Relaxed crystal structures

Sr2LaGaS5 (I4/mcm), relaxed in r2SCAN:
{"group": "I4/mcm", "cell": {"a": 7.829, "c": 13.691}, "sites": [["Sr", "8h", 0.1586, 0.6586, 0], ["La", "4a", 0, 0, 0.25], ["Ga", "4b", 0, 0.5, 0.25], ["S", "4c", 0, 0, 0], ["S", "16l", 0.1593, 0.6593, 0.3499]]}

Sr2LaGaS5 (Pnma), relaxed in r2SCAN:
{"group": "Pnma", "cell": {"a": 11.822, "b": 8.989, "c": 8.326}, "sites": [["Sr", "8d", 0.1813, 0.0193, 0.0855], ["La", "4c", 0.509, 0.25, 0.8977], ["Ga", "4c", 0.3939, 0.25, 0.3164], ["S", "4c", 0.5034, 0.25, 0.5338], ["S", "4c", 0.206, 0.25, 0.364], ["S", "8d", 0.4336, 0.0504, 0.1678], ["S", "4c", 0.2768, 0.25, 0.8266]]}

Sr2LaGaS5 (P21/c), relaxed in r2SCAN:
{"group": "P2_1/c", "cell": {"a": 8.142, "b": 8.083, "c": 13.457, "beta": 90.06}, "sites": [["La", "4e", 0.917, 0.4217, 0.7483], ["Sr", "4e", 0.5799, 0.0874, 0.7512], ["Sr", "4e", 0.7394, 0.7281, 0.0073], ["Ga", "4e", 0.7553, 0.2423, 0], ["S", "4e", 0.7606, 0.757, 0.7825], ["S", "4e", 0.8743, 0.4124, 0.1121], ["S", "4e", 0.6347, 0.0638, 0.1032], ["S", "4e", 0.9429, 0.1429, 0.894], ["S", "4e", 0.5951, 0.3835, 0.8933]]}

Sr2LaGaS5 (Pnma), relaxed in r2SCAN:
{"group": "Pnma", "cell": {"a": 8.244, "b": 8.947, "c": 12.085}, "sites": [["Sr", "8d", 0.1082, 0.9815, 0.6713], ["La", "4c", 0.9281, 0.25, 0.0235], ["Ga", "4c", 0.3193, 0.25, 0.8939], ["S", "4c", 0.5413, 0.25, -0.001], ["S", "4c", 0.3631, 0.25, 0.7119], ["S", "8d", 0.1782, 0.0438, 0.9348], ["S", "4c", 0.1263, 0.25, 0.2149]]}

Sr2LaGaS5 (P-1), relaxed in r2SCAN:
{"group": "P-1", "cell": {"a": 7.008, "b": 8.987, "c": 8.452, "alpha": 89.02, "beta": 119.45, "gamma": 92.58}, "sites": [["Sr", "2i", 0.6408, 0.0347, 0.2851], ["Sr", "2i", 0.6194, 0.4935, 0.2938], ["La", "2i", 0.9925, 0.253, 0.8864], ["Ga", "2i", 0.1708, 0.2439, 0.3784], ["S", "2i", 0.9822, 0.2762, 0.526], ["S", "2i", 0.5288, 0.2079, 0.5643], ["S", "2i", -0.0072, 0.0622, 0.175], ["S", "2i", 0.151, 0.4472, 0.2135], ["S", "2i", 0.4432, 0.2625, -0.0057]]}

Sr2LaGaS5 (Pna21), relaxed in r2SCAN:
{"group": "Pna2_1", "cell": {"a": 11.947, "b": 8.106, "c": 9.126}, "sites": [["La", "4a", 0.181, 0.0424, 0.025], ["Sr", "4a", 0.1787, 0.0677, 0.4746], ["Sr", "4a", 0.5082, 0.9064, 0.24], ["Ga", "4a", 0.3861, 0.2999, 0.237], ["S", "4a", 0.4919, 0.5292, 0.2413], ["S", "4a", 0.1976, 0.3435, 0.2374], ["S", "4a", 0.4143, 0.1651, 0.0309], ["S", "4a", 0.4195, 0.1878, 0.4521], ["S", "4a", 0.2682, 0.8279, 0.2353]]}

Sr2LaGaS5 (Pna21), relaxed in r2SCAN:
{"group": "Pna2_1", "cell": {"a": 13.504, "b": 8.092, "c": 8.069}, "sites": [["La", "4a", 0.5028, 0.9164, 0.422], ["Sr", "4a", 0.4976, 0.5843, 0.088], ["Sr", "4a", 0.7559, 0.7642, 0.7471], ["Ga", "4a", 0.7502, 0.7542, 0.2521], ["S", "4a", 0.53, 0.7656, 0.7538], ["S", "4a", 0.6457, 0.935, 0.1311], ["S", "4a", 0.6408, 0.5918, 0.3807], ["S", "4a", 0.8516, 0.6211, 0.0757], ["S", "4a", 0.8617, 0.8691, 0.4222]]}

Sr2LaGaS5 (Pnma), relaxed in r2SCAN:
{"group": "Pnma", "cell": {"a": 7.855, "b": 8.046, "c": 16.018}, "sites": [["Sr", "8d", 0.2372, 0.0147, 0.2147], ["La", "4c", 0.0686, 0.25, 0.9637], ["Ga", "4c", 0.2101, 0.25, 0.438], ["S", "4c", 0.0267, 0.25, 0.3335], ["S", "4c", 0.0363, 0.25, 0.7851], ["S", "4c", 0.4623, 0.25, 0.36], ["S", "8d", 0.2454, 0.5338, 0.0273]]}

Sr2LaGaS5 (Ccce), relaxed in r2SCAN:
{"group": "Ccce", "origin": 2, "cell": {"a": 11.324, "b": 11.424, "c": 13.531}, "sites": [["Sr", "8e", 0.162, 0.25, 0.25], ["Sr", "8h", 0.25, 0, 0.0038], ["La", "8f", 0, 0.5799, 0.25], ["Ga", "8g", 0, 0.25, 0.5004], ["S", "8h", 0.25, 0, 0.2778], ["S", "16i", 0.021, 0.0985, 0.1041], ["S", "16i", 0.1469, 0.2262, 0.6094]]}

Ba2LaGaS5 (Pnma), relaxed in r2SCAN:
{"group": "Pnma", "cell": {"a": 12.113, "b": 9.217, "c": 8.456}, "sites": [["Ba", "8d", 0.1785, 0.0182, 0.0912], ["La", "4c", 0.508, 0.25, 0.905], ["Ga", "4c", 0.3992, 0.25, 0.3189], ["S", "4c", 0.5018, 0.25, 0.5397], ["S", "4c", 0.2149, 0.25, 0.3742], ["S", "8d", 0.442, 0.0525, 0.1736], ["S", "4c", 0.2842, 0.25, 0.8408]]}

Ba2LaGaS5 (Pbcm), relaxed in r2SCAN:
{"group": "Pbcm", "cell": {"a": 8.326, "b": 8.204, "c": 13.683}, "sites": [["Ba", "4c", 0.2463, 0.25, 0], ["Ba", "4d", 0.4125, 0.59, 0.25], ["La", "4d", 0.0826, 0.9172, 0.25], ["Ga", "4c", 0.7597, 0.25, 0], ["S", "4d", 0.2324, 0.2521, 0.25], ["S", "8e", 0.0873, 0.6105, 0.1082], ["S", "8e", 0.3767, 0.5928, 0.6046]]}

Sr2LaGaS5 (Pnma), relaxed in r2SCAN:
{"group": "Pnma", "cell": {"a": 12.041, "b": 3.979, "c": 18.811}, "sites": [["Sr", "4c", 0.1125, 0.25, 0.1683], ["Sr", "4c", 0.2886, 0.25, 0.4606], ["La", "4c", 0.4552, 0.25, 0.1074], ["Ga", "4c", 0.1318, 0.25, 0.8023], ["S", "4c", 0.0444, 0.25, 0.9111], ["S", "4c", 0.226, 0.25, 0.6106], ["S", "4c", 0.2633, 0.25, 0.2975], ["S", "4c", 0.3942, 0.25, 0.9541], ["S", "4c", 0.4889, 0.25, 0.7748]]}

Ba2LaGaS5 (Pnma), relaxed in r2SCAN:
{"group": "Pnma", "cell": {"a": 12.489, "b": 4.062, "c": 19.346}, "sites": [["Ba", "4c", 0.1302, 0.25, 0.1753], ["Ba", "4c", 0.3011, 0.25, 0.4647], ["La", "4c", 0.462, 0.25, 0.1033], ["Ga", "4c", 0.1066, 0.25, 0.8004], ["S", "4c", 0.025, 0.25, 0.9076], ["S", "4c", 0.2072, 0.25, 0.6115], ["S", "4c", 0.294, 0.25, 0.2983], ["S", "4c", 0.3931, 0.25, 0.9555], ["S", "4c", 0.4779, 0.25, 0.7817]]}
